Relaxed point defects in HfSn2O6 (P42/mnm)

Each is one defect in a periodic cell, named by the atoms that it adds and removes. Nearby atoms may have rearranged, and its site needn't be the most stable one. Unless it was free, the lattice is the bulk crystal's, which may come from another functional.

One O vacancy (Hf8O47Sn16, charge +2), loosely relaxed in r2SCAN:
71
Lattice="9.582 0 0 0 9.582 0 0 0 9.6275" pbc="T T T"
O 6.274 1.438 0.001
O 3.233 3.231 0.002
O 8.09 3.353 0.001
Hf 4.791 4.79 0.001
Hf 9.564 4.801 0.001
O 6.223 6.224 0.001
O 1.435 6.277 0.001
O 8.035 8.034 0.001
O 3.352 8.091 0.001
Hf 9.384 9.383 0.002
Hf 4.799 9.567 0.002
O 3.801 0.95 1.581
O 8.719 0.977 1.551
Sn 7.186 2.4 1.598
O 0.95 3.804 1.581
O 5.678 3.829 1.611
O 3.828 5.678 1.609
O 8.636 5.711 1.607
Sn 7.133 7.134 1.632
Sn 2.4 7.186 1.598
O 5.711 8.637 1.606
O 0.978 8.72 1.552
Sn 2.525 2.526 1.747
Sn 0.016 0.017 3.2
O 6.254 1.445 3.193
O 1.481 1.483 3.17
O 8.123 3.322 3.202
Sn 4.826 4.827 3.238
Sn 9.571 4.788 3.219
O 1.444 6.255 3.193
O 6.264 6.266 3.244
O 3.322 8.123 3.201
O 8.138 8.138 3.16
Sn 4.787 9.571 3.219
O 3.376 3.377 3.319
O 3.843 0.92 4.814
O 8.68 0.942 4.814
Hf 2.353 2.354 4.816
Hf 7.178 2.388 4.815
O 0.92 3.844 4.815
O 5.76 3.88 4.815
O 8.662 5.743 4.815
O 3.879 5.76 4.815
Hf 2.388 7.179 4.814
Hf 7.253 7.253 4.815
O 0.943 8.682 4.815
O 5.743 8.663 4.814
O 3.377 3.377 6.312
Sn 0.017 0.018 6.43
O 6.254 1.445 6.437
O 8.123 3.322 6.428
Sn 4.826 4.827 6.392
Sn 9.571 4.788 6.41
O 1.444 6.255 6.437
O 6.264 6.266 6.386
O 3.322 8.123 6.428
Sn 4.788 9.571 6.409
O 1.481 1.484 6.463
O 8.137 8.139 6.47
Sn 2.526 2.527 7.883
O 3.803 0.951 8.047
Sn 7.186 2.401 8.032
O 0.95 3.804 8.049
O 5.679 3.829 8.02
O 3.828 5.678 8.02
O 8.637 5.711 8.022
Sn 7.133 7.133 7.998
Sn 2.4 7.186 8.032
O 5.711 8.638 8.024
O 8.719 0.977 8.079
O 0.977 8.721 8.079

One Hf vacancy (Hf7O48Sn16, charge -4), loosely relaxed in r2SCAN:
71
Lattice="9.582 0 0 0 9.582 0 0 0 9.6275" pbc="T T T"
Hf 4.792 0.003 -0.001
O 1.496 1.499 -0.001
O 6.199 1.508 -0.001
O 3.353 3.354 -0.001
Hf 0.001 4.793 -0.001
Hf 4.792 4.794 -0.001
O 1.506 6.201 0
O 3.384 8.08 -0.001
O 3.862 0.922 1.618
Sn 2.345 2.348 1.564
Sn 7.209 2.377 1.601
O 0.92 3.864 1.619
O 5.733 3.853 1.609
O 3.851 5.735 1.609
O 8.663 5.723 1.618
Sn 2.375 7.21 1.6
Sn 7.239 7.24 1.566
O 5.721 8.666 1.618
O 8.576 1.011 1.768
O 1.007 8.576 1.768
Sn 0.001 0.004 3.127
Sn 4.792 0.003 3.215
O 1.483 1.485 3.236
O 6.176 1.512 3.244
O 3.329 3.331 3.181
O 8.073 3.41 3.244
Sn 0.001 4.793 3.216
Sn 4.792 4.793 3.207
O 1.51 6.178 3.245
O 6.254 6.256 3.182
O 3.407 8.076 3.244
O 8.1 8.104 3.237
O 3.838 0.914 4.813
O 8.655 0.932 4.813
Hf 2.402 2.404 4.813
Hf 7.218 2.368 4.813
O 0.912 3.839 4.813
O 5.716 3.87 4.813
O 3.868 5.718 4.813
O 8.671 5.748 4.813
Hf 2.366 7.219 4.813
Hf 7.181 7.183 4.813
O 0.93 8.657 4.813
O 5.746 8.673 4.813
Sn 4.792 0.003 6.411
O 1.484 1.484 6.391
O 6.176 1.512 6.381
O 3.329 3.331 6.445
O 8.074 3.409 6.382
Sn 0.001 4.794 6.411
Sn 4.792 4.794 6.419
O 1.51 6.178 6.382
O 6.254 6.256 6.444
O 3.407 8.076 6.383
O 8.102 8.103 6.388
Sn 0.002 0.003 6.5
O 8.574 1.008 7.858
O 1.006 8.576 7.859
O 3.862 0.922 8.007
Sn 7.208 2.377 8.026
O 0.921 3.865 8.008
O 5.733 3.853 8.017
O 3.851 5.735 8.017
O 8.664 5.723 8.007
Sn 2.375 7.21 8.026
O 5.722 8.666 8.008
Sn 2.346 2.348 8.062
Sn 7.239 7.24 8.059
O 8.078 3.386 9.626
O 6.232 6.235 9.627
O 8.088 8.087 9.627

One Hf vacancy (Hf7O48Sn16, charge -3, atomic moments summing to 0.8 μB), loosely relaxed in r2SCAN:
71
Lattice="9.582 0 0 0 9.582 0 0 0 9.6275" pbc="T T T"
Hf 4.793 0.002 -0.001
O 6.204 1.505 -0.001
O 3.343 3.345 0
O 8.082 3.382 -0.001
Hf 0.001 4.795 0
Hf 4.792 4.794 0
O 1.503 6.206 0
O 6.24 6.242 0
O 3.38 8.083 -0.001
O 3.855 0.923 1.612
Sn 2.357 2.359 1.578
Sn 7.203 2.383 1.597
O 0.921 3.858 1.613
O 5.73 3.855 1.608
O 3.853 5.732 1.608
O 8.663 5.729 1.613
Sn 2.383 7.203 1.597
Sn 7.229 7.231 1.575
O 5.727 8.665 1.614
O 8.587 1.002 1.74
O 1 8.588 1.74
Sn 0.001 0.004 3.135
Sn 4.791 0.003 3.214
O 1.479 1.479 3.23
O 6.189 1.503 3.235
O 3.329 3.332 3.188
O 8.082 3.396 3.235
Sn 0 4.793 3.214
Sn 4.793 4.793 3.209
O 1.5 6.191 3.234
O 6.255 6.257 3.186
O 3.394 8.085 3.234
O 8.107 8.108 3.228
O 3.841 0.917 4.814
O 8.655 0.931 4.812
Hf 2.401 2.403 4.813
Hf 7.214 2.371 4.813
O 0.915 3.843 4.813
O 5.718 3.868 4.814
O 3.866 5.72 4.812
O 8.669 5.744 4.814
Hf 2.37 7.215 4.813
Hf 7.183 7.184 4.812
O 0.929 8.657 4.811
O 5.742 8.671 4.813
Sn 4.791 0.002 6.412
O 1.477 1.481 6.398
O 6.19 1.502 6.392
O 3.33 3.331 6.438
O 8.083 3.395 6.392
Sn 0.001 4.793 6.412
Sn 4.792 4.795 6.417
O 1.501 6.191 6.391
O 6.255 6.257 6.44
O 3.394 8.084 6.391
O 8.105 8.109 6.397
Sn 0.003 0.001 6.486
O 8.585 1 7.886
O 0.998 8.587 7.886
O 3.856 0.923 8.013
Sn 2.358 2.36 8.049
Sn 7.199 2.387 8.03
O 0.921 3.858 8.015
O 5.729 3.856 8.019
O 3.853 5.732 8.018
O 8.663 5.729 8.012
Sn 2.382 7.203 8.029
O 5.728 8.665 8.013
Sn 7.228 7.23 8.051
O 1.477 1.479 9.626
O 8.102 8.106 9.626

One Sn vacancy (Hf8O48Sn15, charge -4), loosely relaxed in r2SCAN:
71
Lattice="9.582 0 0 0 9.582 0 0 0 9.6275" pbc="T T T"
O 3.329 3.33 0.005
O 6.255 6.255 0.005
Hf 0 0.002 0.178
O 8.545 1.041 1.417
O 1.039 8.543 1.417
O 3.871 0.931 1.589
Sn 2.381 2.382 1.61
Sn 7.174 2.41 1.583
O 0.93 3.871 1.59
O 5.721 3.862 1.6
O 3.863 5.723 1.6
O 8.654 5.714 1.589
Sn 2.409 7.174 1.584
Sn 7.202 7.203 1.611
O 5.712 8.652 1.59
Sn 4.792 0.001 3.207
O 1.531 1.53 3.179
O 6.207 1.487 3.198
O 3.358 3.36 3.205
O 8.096 3.378 3.199
Sn 0 4.792 3.207
Sn 4.792 4.792 3.245
O 1.488 6.206 3.199
O 6.226 6.225 3.206
O 3.376 8.098 3.199
O 8.052 8.056 3.178
O 3.843 0.902 4.813
Hf 2.307 2.308 4.753
Hf 7.247 2.337 4.795
O 0.9 3.843 4.813
O 5.728 3.854 4.829
O 3.855 5.729 4.829
O 8.684 5.742 4.812
Hf 2.336 7.247 4.796
Hf 7.277 7.278 4.753
O 5.74 8.683 4.813
O 8.573 1.011 5.062
O 1.01 8.572 5.062
Sn 0.002 0.001 6.428
Sn 4.792 0.002 6.41
O 1.48 1.478 6.443
O 6.173 1.514 6.435
O 3.332 3.334 6.422
O 8.07 3.412 6.435
Sn 0 4.792 6.41
Sn 4.792 4.792 6.401
O 1.514 6.172 6.435
O 6.251 6.251 6.421
O 3.411 8.072 6.435
O 8.105 8.105 6.444
O 3.83 0.908 8.017
O 8.649 0.937 8.048
Sn 2.404 2.404 8.014
Sn 7.205 2.379 8.013
O 0.906 3.829 8.017
O 5.722 3.862 8.028
O 3.862 5.724 8.027
O 8.677 5.754 8.017
Sn 2.379 7.205 8.013
Sn 7.18 7.181 8.014
O 0.936 8.648 8.05
O 5.753 8.677 8.017
Hf 4.792 0.001 9.618
O 1.488 1.487 9.609
O 6.167 1.528 9.588
O 8.054 3.419 9.587
Hf 0.001 4.792 9.619
Hf 4.792 4.792 9.619
O 1.53 6.166 9.588
O 3.417 8.056 9.588
O 8.095 8.097 9.609

One Sn vacancy (Hf8O48Sn15, charge -3, atomic moments summing to 0.8 μB), loosely relaxed in r2SCAN:
71
Lattice="9.582 0 0 0 9.582 0 0 0 9.6275" pbc="T T T"
O 3.329 3.331 0.003
O 6.254 6.255 0.002
Hf 0 0.002 0.153
O 8.546 1.04 1.421
O 1.037 8.546 1.424
O 3.869 0.932 1.591
Sn 2.388 2.388 1.607
Sn 7.158 2.425 1.589
O 0.932 3.87 1.592
O 5.717 3.867 1.602
O 3.867 5.719 1.602
O 8.653 5.715 1.591
Sn 2.423 7.159 1.589
Sn 7.196 7.196 1.606
O 5.714 8.652 1.592
Sn 4.792 0.002 3.206
O 1.523 1.521 3.175
O 6.214 1.484 3.2
O 3.356 3.357 3.208
O 8.099 3.371 3.2
Sn 0 4.792 3.206
Sn 4.792 4.793 3.244
O 1.485 6.212 3.2
O 6.228 6.228 3.208
O 3.371 8.099 3.2
O 8.063 8.063 3.173
O 3.843 0.904 4.811
Hf 2.315 2.315 4.758
Hf 7.235 2.349 4.795
O 0.903 3.843 4.811
O 5.727 3.856 4.829
O 3.857 5.727 4.831
O 8.681 5.742 4.81
Hf 2.351 7.233 4.795
Hf 7.27 7.27 4.758
O 5.741 8.681 4.81
O 8.578 1.005 5.05
O 1.005 8.576 5.052
Sn 0.001 0.002 6.434
Sn 4.792 0.001 6.409
O 1.476 1.475 6.441
O 6.182 1.507 6.431
O 3.332 3.333 6.421
O 8.076 3.403 6.431
Sn 0 4.791 6.409
Sn 4.793 4.791 6.405
O 1.504 6.184 6.431
O 6.253 6.252 6.42
O 3.4 8.08 6.431
O 8.109 8.109 6.441
O 3.834 0.91 8.017
O 8.647 0.938 8.049
Sn 2.406 2.405 8.016
Sn 7.202 2.382 8.013
O 0.908 3.831 8.017
O 5.725 3.859 8.029
O 3.859 5.727 8.027
O 8.675 5.751 8.017
Sn 2.382 7.203 8.013
Sn 7.179 7.178 8.015
O 0.937 8.647 8.049
O 5.752 8.675 8.017
Hf 4.793 0.001 9.619
O 1.484 1.482 9.611
O 6.181 1.521 9.596
O 8.063 3.404 9.596
Hf 0.002 4.792 9.619
Hf 4.792 4.792 9.616
O 1.522 6.181 9.596
O 3.401 8.064 9.597
O 8.101 8.102 9.61

One interstitial O atom (Hf8O49Sn16, charge -2), loosely relaxed in r2SCAN:
73
Lattice="9.582 0 0 0 9.582 0 0 0 9.6275" pbc="T T T"
Hf 4.51 0.077 0.006
Hf 0.267 0.25 -0.001
O 2.38 0.75 0.027
O 6.195 1.43 0
O 3.347 3.331 -0.001
O 7.938 3.392 0.001
Hf 4.835 4.807 -0.001
O 1.453 6.17 -0.001
O 6.285 6.26 0
O 8.214 8.188 -0.001
O 8.662 0.92 1.608
Sn 7.141 2.332 1.594
Sn 2.396 2.361 1.559
O 5.703 3.823 1.622
O 3.849 5.684 1.619
O 8.688 5.694 1.566
Sn 2.353 7.119 1.591
Sn 7.264 7.234 1.555
O 0.934 8.634 1.609
O 5.723 8.657 1.571
O 1.091 3.989 1.75
O 4.046 1.078 1.762
O 1.474 1.446 3.17
O 8.139 3.325 3.159
Sn 0.002 4.829 3.21
Sn 4.797 4.778 3.211
O 6.274 6.247 3.165
O 3.348 8.12 3.155
O 8.134 8.11 3.245
Sn 0.004 9.566 3.205
Sn 4.864 9.554 3.218
O 6.343 1.42 3.276
O 3.343 3.323 3.251
O 1.449 6.311 3.272
O 3.862 0.876 4.814
O 8.716 0.957 4.814
Hf 2.407 2.382 4.814
Hf 7.284 2.447 4.815
O 0.902 3.838 4.812
O 5.78 3.888 4.813
O 8.61 5.683 4.809
O 3.912 5.759 4.813
Hf 7.148 7.121 4.813
Hf 2.47 7.262 4.811
O 5.712 8.583 4.817
O 0.981 8.696 4.812
O 6.333 1.426 6.354
O 3.348 3.319 6.375
Sn -0.001 4.837 6.409
Sn 4.798 4.776 6.415
O 1.443 6.322 6.351
O 8.139 8.104 6.381
Sn 0.004 9.564 6.42
Sn 4.856 9.557 6.415
O 1.469 1.45 6.456
O 8.145 3.323 6.47
O 6.274 6.247 6.461
O 3.349 8.116 6.468
O 4.016 1.063 7.876
O 1.108 4.022 7.865
O 8.65 0.906 8.014
Sn 7.143 2.33 8.034
O 5.704 3.823 8.006
O 3.85 5.684 8.006
Sn 2.354 7.116 8.034
O 0.947 8.645 8.019
Sn 2.384 2.37 8.068
O 8.683 5.695 8.056
Sn 7.26 7.237 8.072
O 5.721 8.662 8.059
O 0.754 2.354 9.596
Hf 0.099 4.482 9.62
O 3.408 7.926 9.626

One interstitial O atom (Hf8O49Sn16, charge -1, atomic moments summing to 0.9 μB), loosely relaxed in r2SCAN:
73
Lattice="9.582 0 0 0 9.582 0 0 0 9.6275" pbc="T T T"
O 6.236 1.456 -0.001
O 0.781 2.2 0.008
O 3.327 3.303 -0.001
O 8.064 3.343 -0.001
Hf 0.099 4.621 0.001
Hf 4.824 4.8 -0.001
O 1.479 6.213 -0.001
O 6.281 6.256 -0.001
O 8.191 8.166 -0.001
O 8.628 0.889 1.623
Sn 2.402 2.38 1.597
Sn 7.173 2.355 1.601
O 5.721 3.831 1.607
O 3.853 5.699 1.607
O 8.69 5.714 1.567
Sn 2.377 7.151 1.601
Sn 7.245 7.22 1.57
O 0.916 8.611 1.624
O 5.739 8.665 1.567
O 3.999 1.04 1.714
O 1.069 3.982 1.718
O 1.47 1.449 3.175
O 3.351 3.326 3.243
O 8.151 3.334 3.167
Sn 0.013 4.83 3.217
Sn 4.803 4.781 3.209
O 6.269 6.246 3.166
O 3.359 8.126 3.167
O 8.128 8.103 3.242
Sn -0.001 9.56 3.214
Sn 4.854 9.571 3.215
O 6.319 1.444 3.26
O 1.466 6.299 3.261
O 3.867 0.893 4.813
O 8.706 0.953 4.813
Hf 2.407 2.382 4.813
Hf 7.267 2.441 4.813
O 0.919 3.843 4.813
O 5.777 3.889 4.813
O 8.625 5.693 4.814
O 3.912 5.754 4.813
Hf 7.155 7.13 4.813
Hf 2.464 7.245 4.813
O 5.718 8.601 4.812
O 0.977 8.684 4.813
O 6.322 1.442 6.366
O 3.35 3.327 6.383
Sn 0.014 4.829 6.41
Sn 4.803 4.782 6.417
O 1.468 6.296 6.366
O 8.127 8.103 6.383
Sn 0 9.56 6.412
Sn 4.856 9.57 6.41
O 1.472 1.446 6.451
O 8.15 3.335 6.459
O 6.27 6.246 6.46
O 3.359 8.127 6.459
O 4.006 1.043 7.909
O 1.066 3.977 7.911
O 8.632 0.892 8.003
Sn 2.404 2.378 8.03
Sn 7.173 2.355 8.025
O 5.721 3.831 8.019
O 3.853 5.699 8.019
Sn 2.376 7.151 8.025
O 0.912 8.606 8.002
O 8.691 5.713 8.059
Sn 7.246 7.219 8.056
O 5.74 8.665 8.059
Hf 0.146 0.123 9.627
Hf 4.648 0.073 9.626
O 2.221 0.758 9.617
O 3.366 8.042 9.626

One interstitial Hf atom (Hf9O48Sn16, charge +4), loosely relaxed in r2SCAN:
73
Lattice="9.582 0 0 0 9.582 0 0 0 9.6275" pbc="T T T"
O 1.588 1.33 0.179
O 3.19 8.266 0.188
Hf 2.384 0.018 1.591
O 8.652 0.99 1.625
O 4.055 1.107 1.584
Sn 7.167 2.444 1.606
Sn 2.542 2.853 1.615
O 5.668 3.823 1.592
O 0.945 4.007 1.609
O 3.832 5.577 1.609
O 8.691 5.778 1.591
Sn 2.263 6.765 1.609
Sn 7.196 7.162 1.604
O 0.718 8.51 1.588
O 5.707 8.62 1.627
O 1.616 1.35 3
O 3.168 8.258 2.999
O 6.365 1.458 3.235
O 8.076 3.378 3.184
Sn 4.867 4.8 3.249
Sn 9.502 4.804 3.247
O 6.284 6.231 3.183
O 7.992 8.148 3.235
Sn 5.001 0.004 3.267
Sn 9.357 0.017 3.265
O 3.362 3.396 3.326
O 1.425 6.21 3.313
O 3.861 0.894 4.741
O 0.916 8.707 4.74
Hf 2.372 2.345 4.843
O 0.887 3.767 4.775
O 8.654 5.718 4.85
O 3.895 5.839 4.774
Hf 2.404 7.257 4.839
O 8.712 1.046 4.858
Hf 7.203 2.487 4.857
O 5.713 3.892 4.854
Hf 7.16 7.116 4.858
O 5.653 8.561 4.86
Sn 4.764 0.04 6.404
O 6.242 1.465 6.392
O 3.293 3.326 6.389
O 8.123 3.395 6.438
Sn 0.069 4.774 6.404
Sn 4.708 4.832 6.406
O 6.24 6.21 6.44
O 1.488 6.276 6.389
O 8.119 8.139 6.393
Sn 0.014 9.562 6.403
O 1.523 1.384 6.455
O 3.255 8.217 6.453
O 8.648 1.021 7.943
O 5.713 8.585 7.944
Sn 2.415 2.348 8.028
Sn 7.161 2.453 7.976
O 0.917 3.774 8.046
O 5.675 3.847 7.986
O 3.86 5.828 8.048
O 8.689 5.759 7.988
Sn 7.202 7.152 7.978
Sn 2.364 7.254 8.028
O 3.907 0.929 8.093
O 0.869 8.67 8.093
Hf 9.313 0.072 9.538
O 3.326 3.399 9.524
O 1.456 6.205 9.531
Hf 5.049 9.534 9.539
O 6.387 1.412 9.602
O 8.069 3.349 9.617
Hf 4.877 4.818 9.561
Hf 9.493 4.784 9.564
O 6.287 6.26 9.619
O 7.971 8.196 9.603

One interstitial Hf atom (Hf9O48Sn16, charge +3, atomic moments summing to 0.8 μB), loosely relaxed in r2SCAN:
73
Lattice="9.582 0 0 0 9.582 0 0 0 9.6275" pbc="T T T"
O 1.575 1.307 0.154
O 3.203 8.293 0.166
Hf 2.387 0.024 1.589
O 8.638 0.998 1.618
O 4.082 1.077 1.581
Sn 7.161 2.443 1.603
Sn 2.549 2.874 1.613
O 5.669 3.82 1.59
O 0.939 4.029 1.609
O 3.836 5.567 1.61
O 8.689 5.783 1.588
Sn 2.246 6.748 1.612
Sn 7.199 7.163 1.602
O 0.705 8.528 1.576
O 5.725 8.607 1.618
O 1.605 1.332 3.019
O 3.175 8.271 3.013
O 6.369 1.456 3.239
O 8.071 3.379 3.185
Sn 9.497 4.803 3.249
O 6.29 6.226 3.184
O 7.996 8.144 3.237
Sn 9.361 0.023 3.269
Sn 4.867 4.801 3.253
O 1.418 6.199 3.343
Sn 4.999 9.579 3.269
O 3.367 3.407 3.355
O 3.873 0.912 4.759
Hf 2.371 2.341 4.835
O 0.874 3.754 4.777
O 3.908 5.853 4.779
Hf 2.407 7.262 4.834
O 0.905 8.69 4.757
O 8.693 1.034 4.87
Hf 7.202 2.483 4.857
O 5.72 3.893 4.859
O 8.646 5.712 4.857
Hf 7.16 7.119 4.857
O 5.669 8.569 4.87
Sn 4.766 0.045 6.406
O 1.52 1.383 6.449
O 6.245 1.473 6.397
O 3.283 3.332 6.388
O 8.124 3.398 6.435
Sn 0.076 4.774 6.405
Sn 4.703 4.83 6.406
O 6.237 6.208 6.436
O 1.496 6.273 6.389
O 8.115 8.134 6.395
O 3.256 8.223 6.449
Sn 0.013 9.558 6.405
O 8.644 1.022 7.941
O 5.715 8.582 7.943
Sn 2.408 2.338 8.028
Sn 7.165 2.458 7.977
O 0.903 3.764 8.045
O 5.682 3.851 7.985
O 3.874 5.838 8.048
O 8.683 5.755 7.985
Sn 7.197 7.148 7.977
Sn 2.372 7.265 8.029
O 3.916 0.932 8.092
O 0.862 8.668 8.09
Hf 9.311 0.076 9.541
O 3.325 3.412 9.495
O 1.457 6.196 9.505
Hf 5.05 9.529 9.543
O 6.385 1.415 9.594
O 8.068 3.356 9.617
Hf 4.869 4.817 9.56
Hf 9.496 4.787 9.561
O 6.29 6.252 9.617
O 7.977 8.19 9.595

One interstitial Sn atom (Hf8O48Sn17, charge +4), loosely relaxed in r2SCAN:
73
Lattice="9.582 0 0 0 9.582 0 0 0 9.6275" pbc="T T T"
O 1.574 1.37 0.199
O 3.208 8.231 0.201
Sn 2.391 0.013 1.582
O 8.639 0.972 1.624
O 4.035 1.098 1.599
Sn 7.169 2.44 1.608
Sn 2.515 2.846 1.608
O 5.681 3.828 1.594
O 0.946 4.032 1.611
O 3.829 5.563 1.612
O 8.681 5.774 1.593
Sn 2.268 6.761 1.608
Sn 7.193 7.164 1.607
O 0.749 8.505 1.6
O 5.723 8.63 1.625
O 1.591 1.347 2.99
O 3.189 8.256 2.989
O 6.348 1.462 3.233
O 8.084 3.365 3.189
Sn 4.865 4.796 3.249
Sn 9.499 4.805 3.247
O 6.278 6.237 3.188
O 8.017 8.139 3.232
Sn 9.373 0.024 3.266
O 3.359 3.387 3.315
O 1.421 6.214 3.313
Sn 4.989 9.579 3.267
O 3.855 0.891 4.745
O 0.926 8.711 4.745
Hf 2.382 2.349 4.84
O 0.89 3.766 4.773
O 3.891 5.835 4.773
Hf 2.397 7.252 4.84
O 8.698 1.032 4.86
Hf 7.195 2.477 4.857
O 5.712 3.89 4.855
O 8.652 5.711 4.854
Hf 7.168 7.124 4.856
O 5.666 8.57 4.86
Sn 4.761 0.035 6.403
O 6.232 1.467 6.4
O 3.3 3.325 6.39
O 8.123 3.383 6.437
Sn 0.068 4.762 6.406
Sn 4.714 4.839 6.405
O 6.24 6.219 6.437
O 1.481 6.276 6.39
O 8.132 8.133 6.399
Sn 0.019 9.567 6.404
O 1.52 1.393 6.454
O 3.261 8.206 6.454
O 8.639 1.012 7.948
O 5.725 8.591 7.947
Sn 2.421 2.352 8.029
Sn 7.156 2.451 7.981
O 0.921 3.773 8.05
O 5.68 3.855 7.986
O 8.682 5.747 7.985
O 3.861 5.828 8.049
Sn 2.361 7.248 8.03
Sn 7.206 7.15 7.981
O 3.894 0.912 8.1
O 0.887 8.687 8.1
Hf 9.318 0.077 9.54
O 3.335 3.395 9.529
O 1.448 6.205 9.53
Hf 5.047 9.525 9.541
O 6.365 1.418 9.607
O 8.079 3.334 9.619
Hf 4.876 4.817 9.566
Hf 9.488 4.785 9.566
O 6.281 6.27 9.62
O 7.997 8.184 9.606

One interstitial Sn atom (Hf8O48Sn17, charge +2), loosely relaxed in r2SCAN:
73
Lattice="9.582 0 0 0 9.582 0 0 0 9.6275" pbc="T T T"
O 1.444 6.238 0.027
O 3.343 8.08 0.024
O 4.029 0.724 1.606
O 8.682 0.907 1.616
Sn 2.102 1.123 1.607
Sn 7.182 2.372 1.607
Sn 2.679 3.635 1.609
O 5.681 3.836 1.613
O 0.745 4.012 1.61
O 3.698 5.472 1.618
O 8.555 5.727 1.597
Sn 2.391 7.166 1.596
Sn 7.183 7.164 1.592
O 5.808 8.601 1.602
O 1.088 8.858 1.614
O 6.295 1.412 3.207
O 8.064 3.332 3.208
Sn 9.456 4.848 3.244
O 1.423 6.257 3.173
O 6.256 6.287 3.202
O 8.111 8.038 3.202
O 3.362 8.063 3.175
Sn 4.902 9.48 3.243
Sn 4.957 4.803 3.312
Sn 9.413 9.519 3.312
O 1.332 1.289 3.48
O 3.447 3.458 3.482
O 3.864 0.898 4.754
Hf 2.389 2.373 4.837
Hf 7.182 2.37 4.845
O 0.913 3.845 4.755
O 3.925 5.791 4.814
Hf 2.392 7.16 4.819
O 0.863 8.535 4.814
O 8.563 0.854 4.894
O 5.801 3.886 4.896
O 8.627 5.709 4.866
Hf 7.18 7.165 4.876
O 5.733 8.619 4.866
Sn 4.738 0.016 6.403
O 1.467 1.419 6.426
O 6.185 1.476 6.422
O 3.317 3.323 6.425
O 8.175 3.27 6.421
Sn 0.038 4.732 6.403
Sn 4.74 4.801 6.409
O 1.512 6.173 6.422
O 6.234 6.225 6.414
O 8.133 8.1 6.414
O 3.266 8.155 6.421
Sn 0.045 9.523 6.409
O 5.75 8.611 7.948
O 8.564 0.872 7.95
Sn 2.391 2.374 7.996
Sn 7.181 2.372 7.994
O 5.798 3.87 7.955
O 8.611 5.719 7.952
O 3.925 5.794 8.026
Sn 2.391 7.163 8.031
Sn 7.181 7.166 7.971
O 0.858 8.534 8.032
O 3.874 0.91 8.07
O 0.905 3.835 8.064
O 1.361 1.291 9.358
O 3.41 3.469 9.357
Hf 4.976 4.776 9.506
Hf 9.387 9.555 9.507
O 6.304 1.415 9.62
O 8.063 3.325 9.619
Hf 9.457 4.843 9.56
O 6.236 6.306 9.609
O 8.121 8.029 9.608
Hf 4.908 9.48 9.563

One interstitial Sn atom (Hf8O48Sn17, charge +3, atomic moments summing to 0.8 μB), loosely relaxed in r2SCAN:
73
Lattice="9.582 0 0 0 9.582 0 0 0 9.6275" pbc="T T T"
O 1.473 6.191 0.044
O 3.311 8.133 0.041
O 4.068 0.855 1.61
O 8.672 0.906 1.614
Sn 2.133 1.017 1.604
Sn 7.183 2.372 1.608
Sn 2.643 3.745 1.603
O 5.694 3.838 1.614
O 0.706 3.883 1.611
O 3.73 5.503 1.611
O 8.589 5.733 1.599
Sn 2.393 7.165 1.598
Sn 7.181 7.165 1.599
O 5.773 8.596 1.6
O 1.058 8.828 1.611
O 6.31 1.408 3.211
O 8.051 3.337 3.213
Sn 9.447 4.831 3.248
O 1.46 6.195 3.157
O 6.266 6.276 3.204
O 3.324 8.124 3.161
O 8.099 8.05 3.204
Sn 4.911 9.495 3.248
Sn 4.974 4.786 3.31
Sn 9.394 9.54 3.31
O 1.337 1.345 3.393
O 3.443 3.401 3.39
O 3.857 0.904 4.754
Hf 2.39 2.373 4.847
O 0.923 3.84 4.754
O 3.906 5.766 4.788
Hf 2.39 7.16 4.816
O 0.877 8.557 4.788
O 8.591 0.878 4.899
Hf 7.181 2.37 4.853
O 5.773 3.863 4.9
O 8.638 5.715 4.865
Hf 7.182 7.165 4.877
O 5.725 8.612 4.865
Sn 4.733 0.01 6.402
O 1.474 1.413 6.424
O 6.191 1.459 6.421
O 3.308 3.331 6.424
O 8.171 3.285 6.42
Sn 0.045 4.735 6.402
Sn 4.73 4.812 6.407
O 1.506 6.189 6.424
O 6.225 6.227 6.416
O 3.274 8.135 6.422
O 8.139 8.101 6.417
Sn 0.053 9.514 6.407
O 8.59 0.894 7.942
O 5.774 3.851 7.943
Sn 2.391 2.375 8
Sn 7.181 2.373 7.983
O 8.618 5.722 7.956
Sn 2.391 7.163 8.04
Sn 7.18 7.166 7.969
O 5.742 8.608 7.955
O 3.862 0.912 8.069
O 0.918 3.835 8.069
O 3.903 5.762 8.054
O 0.878 8.563 8.055
O 1.356 1.36 9.44
O 3.423 3.386 9.445
Hf 5.005 4.761 9.506
Hf 9.36 9.565 9.505
O 6.322 1.407 9.613
O 8.042 3.339 9.612
Hf 9.438 4.838 9.554
O 6.254 6.291 9.612
O 8.108 8.039 9.612
Hf 4.923 9.49 9.554
